Relaxed structures: Fr4AuBr3

In Fr4AuBr3, every Au atom was replaced by Cu or Ag. Each began in the structure of Fr4AuBr3, and the atoms and the lattice relaxed within its symmetry.

Fr4AuBr3 (Cmmm), relaxed in r2SCAN (VASP):
{"group": "Cmmm", "cell": {"a": 10.537, "b": 14.879, "c": 5.257}, "sites": [["Au", "2c", 0, 0.5, 0.5], ["Br", "2d", 0, 0, 0.5], ["Br", "4e", 0.25, 0.25, 0], ["Fr", "4g", 0.2483, 0.5, 0], ["Fr", "4j", 0, 0.2513, 0.5]]}

Fr4AuBr3 (Cmmm), relaxed in PBEsol (VASP):
{"group": "Cmmm", "cell": {"a": 10.331, "b": 14.588, "c": 5.156}, "sites": [["Au", "2c", 0, 0.5, 0.5], ["Br", "2d", 0, 0, 0.5], ["Br", "4e", 0.25, 0.25, 0], ["Fr", "4g", 0.2476, 0.5, 0], ["Fr", "4j", 0, 0.2517, 0.5]]}

Fr4CuBr3 (Cmmm), relaxed in r2SCAN (VASP):
{"group": "Cmmm", "cell": {"a": 10.598, "b": 14.921, "c": 5.266}, "sites": [["Br", "2d", 0, 0, 0.5], ["Br", "4e", 0.25, 0.25, 0], ["Cu", "2c", 0, 0.5, 0.5], ["Fr", "4g", 0.2488, 0, 0], ["Fr", "4j", 0, 0.2508, 0.5]]}

Fr4CuBr3 (Cmmm), relaxed in HSE06 (VASP):
{"group": "Cmmm", "cell": {"a": 10.68, "b": 15.045, "c": 5.31}, "sites": [["Br", "2d", 0, 0, 0.5], ["Br", "4e", 0.25, 0.25, 0], ["Cu", "2c", 0, 0.5, 0.5], ["Fr", "4g", 0.2465, 0, 0], ["Fr", "4j", 0, 0.2497, 0.5]]}

Fr4AgBr3 (Cmmm), relaxed in r2SCAN (VASP):
{"group": "Cmmm", "cell": {"a": 10.66, "b": 15.023, "c": 5.303}, "sites": [["Ag", "2c", 0, 0.5, 0.5], ["Br", "2d", 0, 0, 0.5], ["Br", "4e", 0.25, 0.25, 0], ["Fr", "4g", 0.2439, 0, 0], ["Fr", "4j", 0, 0.2479, 0.5]]}

Fr4AgBr3 (Cmmm), relaxed in PBEsol (VASP):
{"group": "Cmmm", "cell": {"a": 10.45, "b": 14.733, "c": 5.203}, "sites": [["Ag", "2c", 0, 0.5, 0.5], ["Br", "2d", 0, 0, 0.5], ["Br", "4e", 0.25, 0.25, 0], ["Fr", "4g", 0.2454, 0, 0], ["Fr", "4j", 0, 0.2486, 0.5]]}
